Relaxed structures from a DFT study of TiBr4 adsorbed on amorphous SiO2 with 4.1 OH per nm²

They can include metastable forms and reference structures, such as a clean host or a free molecule. Learned potentials proposed many of the starting structures, and made any amorphous part.

A slab (Br4H12O60Si29Ti), relaxed in r2SCAN+rVV10 with the first 34 atoms held:
106
Lattice="12.0481 0 0 -0.1842 12.0409 0 0 0 32" pbc="T T F"
H 6.495 8.504 5
H 1.397 2.37 5.221
H 5.891 4.253 5.189
H 11.44 11.547 5.236
O 0.269 11.591 5.618
O 0.771 2.226 5.933
O 8.161 3.645 6.092
H 10.633 4.226 6.212
Si 6.606 3.958 6.436
Si 6.571 8.685 6.449
Si 0.771 0.764 6.654
O 7.192 10.182 6.744
H 2.94 4.14 6.884
Si 9.444 3.98 7.027
O 5.941 2.668 7.147
O 7.549 7.546 7.092
O 5.076 8.57 7.086
O 2.237 0.405 7.21
O 6.488 5.182 7.481
O 9.145 0.083 7.704
O 11.695 0.874 7.784
O 9.067 5.368 7.81
O 3.884 10.753 7.875
O 9.703 2.679 7.951
Si 7.654 6.183 7.968
Si 7.948 10.878 8
Si 3.326 0.06 8.346
Si 10.2 1.178 8.301
Si 4.285 9.267 8.312
O 8.806 9.659 8.647
O 2.967 8.441 8.835
O 6.863 11.426 9.101
O 5.329 9.28 9.562
O 2.308 11.819 9.685
Si 3.008 4.291 8.331
O 2.995 5.886 8.472
O 4.472 1.165 8.661
Si 5.365 2.517 8.669
O 4.38 3.747 8.989
O 1.799 3.58 9.149
O 7.319 6.417 9.537
Si 2.844 7.024 9.577
O 6.53 2.635 9.808
O 10.355 1.088 9.901
Si 9.198 9.47 10.213
O 1.399 6.809 10.287
O 10.692 9.98 10.479
O 11.733 3.26 10.574
O 4.129 7.032 10.581
Si 1.301 3.307 10.669
O 8.997 7.957 10.715
Si 7.111 11.49 10.705
O 9.055 3.176 10.778
Si 10.456 2.344 10.928
Si 4.957 8.405 10.912
O 7.971 0.864 11.015
Si 7.618 2.435 10.999
Si 7.65 7.083 10.965
Si 2.014 0.285 11.14
O 8.186 10.363 11.103
O 1.965 1.919 11.221
O 0.334 11.792 11.35
O 6.403 8 11.489
O 1.691 4.583 11.625
Si 1.17 6.126 11.745
O 5.874 11.337 11.737
Si 11.453 10.558 11.78
O 3.969 9.264 11.853
O 7.921 6.053 12.176
O 0.287 9.309 12.304
O 2.758 11.624 12.272
O 10.714 1.793 12.419
O 11.706 6.145 12.351
O 7.15 2.751 12.516
O 1.964 7.156 12.734
O 10.4 11.181 12.863
Si 3.368 10.281 12.961
Si 1.182 8.457 13.359
Si 5.946 11.298 13.391
Si 10.296 0.634 13.468
Br 4.719 4.836 13.508
H 8.016 10.459 13.59
Si 8.219 6.487 13.729
O 9.684 7.212 13.734
O 8.73 0.867 13.771
Si 11.177 6.635 13.83
Si 7.41 1.837 13.858
O 2.29 9.495 13.89
O 7.116 10.278 13.886
O 4.566 10.694 13.942
O 6.215 0.754 13.964
H 7.021 8.375 14.135
O 7.094 7.435 14.361
O 0.121 7.802 14.398
O 8.335 5.149 14.651
O 11.183 0.722 14.816
Br 1.6 3.081 14.787
O 11.092 5.368 14.854
H 7.612 3.704 15.03
H 11.863 4.794 14.964
H 9.245 4.989 14.954
O 7.456 2.746 15.167
Ti 3.446 4.416 15.391
H 10.892 1.302 15.522
Br 2.677 6.412 16.282
Br 4.679 3.283 16.973

A slab (Br4H12O60Si29Ti), relaxed in r2SCAN+rVV10 with the first 34 atoms held:
106
Lattice="12.0481 0 0 -0.1842 12.0409 0 0 0 32" pbc="T T F"
H 6.495 8.504 5
H 1.397 2.37 5.221
H 5.891 4.253 5.189
H 11.44 11.547 5.236
O 0.269 11.591 5.618
O 0.771 2.226 5.933
O 8.161 3.645 6.092
H 10.633 4.226 6.212
Si 6.606 3.958 6.436
Si 6.571 8.685 6.449
Si 0.771 0.764 6.654
O 7.192 10.182 6.744
H 2.94 4.14 6.884
Si 9.444 3.98 7.027
O 5.941 2.668 7.147
O 7.549 7.546 7.092
O 5.076 8.57 7.086
O 2.237 0.405 7.21
O 6.488 5.182 7.481
O 9.145 0.083 7.704
O 11.695 0.874 7.784
O 9.067 5.368 7.81
O 3.884 10.753 7.875
O 9.703 2.679 7.951
Si 7.654 6.183 7.968
Si 7.948 10.878 8
Si 3.326 0.06 8.346
Si 10.2 1.178 8.301
Si 4.285 9.267 8.312
O 8.806 9.659 8.647
O 2.967 8.441 8.835
O 6.863 11.426 9.101
O 5.329 9.28 9.562
O 2.308 11.819 9.685
Si 3.024 4.289 8.325
O 3.022 5.884 8.46
O 4.472 1.164 8.661
Si 5.364 2.514 8.662
O 4.395 3.751 8.991
O 1.823 3.55 9.125
O 7.334 6.408 9.543
Si 2.849 7.018 9.565
O 6.545 2.627 9.782
O 10.363 1.095 9.901
O 1.396 6.786 10.246
Si 9.166 9.484 10.225
O 11.764 3.269 10.537
O 10.643 10.024 10.512
O 4.12 7.038 10.584
O 9.078 3.204 10.702
Si 1.331 3.292 10.65
O 9.004 7.966 10.708
Si 7.09 11.517 10.706
Si 10.476 2.377 10.894
Si 7.655 2.457 10.945
Si 4.97 8.394 10.921
O 7.988 0.879 11.021
Si 7.679 7.069 10.975
Si 1.983 0.268 11.133
O 8.121 10.353 11.11
O 1.966 1.9 11.219
O 0.292 11.806 11.345
O 6.406 7.95 11.506
O 1.756 4.565 11.585
Si 1.173 6.088 11.698
O 5.828 11.445 11.724
Si 11.403 10.59 11.815
O 4.029 9.257 11.907
O 8.026 6.041 12.173
O 11.706 6.042 12.276
O 2.688 11.562 12.26
O 10.692 1.868 12.403
O 0.205 9.341 12.377
O 7.214 2.829 12.461
O 1.915 7.153 12.693
O 10.359 11.248 12.894
Si 3.328 10.252 12.979
Si 1.095 8.406 13.366
Si 5.867 11.432 13.377
Si 10.319 0.727 13.471
Br 4.612 4.76 13.452
H 7.961 10.679 13.638
Si 8.358 6.484 13.715
O 8.744 0.949 13.812
Si 7.438 1.918 13.788
O 6.194 0.901 13.946
Si 11.434 6.201 13.901
O 8.31 8.07 13.916
H 7.519 8.629 13.896
O 2.25 9.43 13.887
O 7.059 10.462 13.901
O 4.491 10.824 13.939
O 9.851 6.043 14.121
O 0.022 7.666 14.348
O 0.079 5.006 14.726
O 7.301 5.681 14.713
O 11.244 0.968 14.769
H 7.484 4.708 14.777
O 7.526 3.027 14.974
H 0.953 5.14 15.112
H 11.406 0.247 15.378
Ti 5.178 5.79 15.491
Br 5.417 8.114 15.492
H 7.357 2.807 15.895
Br 2.944 5.808 16.369
Br 6.069 4.62 17.374

A slab (Br4H12O60Si29Ti), relaxed in r2SCAN+rVV10 with the first 34 atoms held:
106
Lattice="12.0481 0 0 -0.1842 12.0409 0 0 0 32" pbc="T T F"
H 6.495 8.504 5
H 1.397 2.37 5.221
H 5.891 4.253 5.189
H 11.44 11.547 5.236
O 0.269 11.591 5.618
O 0.771 2.226 5.933
O 8.161 3.645 6.092
H 10.633 4.226 6.212
Si 6.606 3.958 6.436
Si 6.571 8.685 6.449
Si 0.771 0.764 6.654
O 7.192 10.182 6.744
H 2.94 4.14 6.884
Si 9.444 3.98 7.027
O 5.941 2.668 7.147
O 7.549 7.546 7.092
O 5.076 8.57 7.086
O 2.237 0.405 7.21
O 6.488 5.182 7.481
O 9.145 0.083 7.704
O 11.695 0.874 7.784
O 9.067 5.368 7.81
O 3.884 10.753 7.875
O 9.703 2.679 7.951
Si 7.654 6.183 7.968
Si 7.948 10.878 8
Si 3.326 0.06 8.346
Si 10.2 1.178 8.301
Si 4.285 9.267 8.312
O 8.806 9.659 8.647
O 2.967 8.441 8.835
O 6.863 11.426 9.101
O 5.329 9.28 9.562
O 2.308 11.819 9.685
Si 3.009 4.296 8.331
O 3.003 5.892 8.463
O 4.473 1.165 8.661
Si 5.364 2.518 8.669
O 4.381 3.749 8.986
O 1.804 3.594 9.161
O 7.314 6.424 9.532
Si 2.85 7.021 9.576
O 6.525 2.635 9.815
O 10.337 1.081 9.903
Si 9.203 9.471 10.213
O 1.41 6.791 10.29
O 10.696 9.98 10.488
O 11.731 3.253 10.561
O 4.137 7.029 10.576
Si 1.298 3.306 10.677
O 8.995 7.96 10.716
Si 7.105 11.482 10.704
O 9.049 3.172 10.765
Si 10.452 2.342 10.923
Si 4.957 8.405 10.913
Si 7.612 2.446 11.006
Si 7.647 7.086 10.96
Si 2.013 0.281 11.143
O 7.929 0.865 11.066
O 8.198 10.374 11.1
O 1.959 1.915 11.222
O 0.335 11.786 11.364
O 6.405 8.004 11.494
O 1.681 4.571 11.652
O 5.861 11.277 11.715
Si 1.173 6.122 11.754
Si 11.438 10.565 11.798
O 3.958 9.253 11.853
O 7.92 6.033 12.15
O 11.704 6.156 12.347
O 0.253 9.31 12.341
O 2.764 11.62 12.269
O 10.701 1.802 12.414
O 7.173 2.796 12.534
O 1.961 7.162 12.736
O 10.374 11.202 12.864
Si 3.365 10.275 12.962
Si 1.176 8.457 13.371
Si 5.948 11.264 13.366
Si 10.32 0.658 13.492
H 8.026 10.433 13.57
Si 8.231 6.424 13.707
O 9.685 7.16 13.735
O 8.759 0.932 13.844
Si 7.402 1.823 13.831
Si 11.192 6.62 13.839
O 6.213 0.748 13.868
O 2.285 9.497 13.892
O 7.128 10.27 13.881
O 4.571 10.678 13.94
H 7.018 8.28 14.177
O 7.101 7.336 14.379
O 0.136 7.78 14.422
O 8.364 5.036 14.561
O 11.246 0.734 14.803
O 11.131 5.345 14.848
H 7.579 3.727 14.939
H 9.234 4.905 14.979
O 7.328 2.778 15.155
H 11.883 5.091 15.386
H 10.98 1.336 15.509
Br 9.851 3.021 16.952
Br 6.796 0.328 17.054
Ti 7.518 2.535 17.395
Br 5.964 4.306 17.397
Br 7.8 2.407 19.722
